Relaxed surfaces of ZnBa2 (I4/mmm)

Miller indices refer to the conventional cell with roughly a = 4.0 Å, c = 14.8 Å. A slab's termination, or an adsorbate's site, needn't be the most stable one. Unless it was free, the lattice is the bulk crystal's, which may come from another functional.

A (001) slab (2 Ba and 1 Zn atoms), relaxed in RPBE:
3
Lattice="4.058 0 0 0 4.058 0 0 0 19.6116" pbc="T T F"
Ba 0 0 7.817
Zn 2.029 2.029 9.806
Ba 0 0 11.795

A (001) slab with N added as an adsorbate (4 Ba, 1 N and 2 Zn atoms), relaxed in RPBE with the first 4 atoms held:
7
Lattice="4.058 4.058 0 -4.058 4.058 0 0 0 19.6116" pbc="T T F"
Ba 0 0 6.567
Ba 0 4.058 6.567
Zn -2.029 2.029 8.556
Zn 2.029 2.029 8.556
N -1.775 6.087 10.49
Ba 3.961 4.027 10.671
Ba -0.097 4.089 10.671

A (001) slab with N added as an adsorbate (4 Ba, 1 N and 2 Zn atoms), relaxed in RPBE with the first 4 atoms held:
7
Lattice="4.058 4.058 0 -4.058 4.058 0 0 0 19.6116" pbc="T T F"
Ba 0 0 6.567
Ba 0 4.058 6.567
Zn -2.029 2.029 8.556
Zn 2.029 2.029 8.556
N 1.903 1.903 10.497
Ba 0.033 4.091 10.636
Ba 0.07 0.07 10.711

A (001) slab with N added as an adsorbate (4 Ba, 1 N and 2 Zn atoms), relaxed in RPBE with the first 4 atoms held:
7
Lattice="4.058 4.058 0 -4.058 4.058 0 0 0 19.6116" pbc="T T F"
Ba 0 0 6.567
Ba 0 4.058 6.567
Zn -2.029 2.029 8.556
Zn 2.029 2.029 8.556
N -2.029 2.029 10.502
Ba 0 0 10.662
Ba 0 4.058 10.662
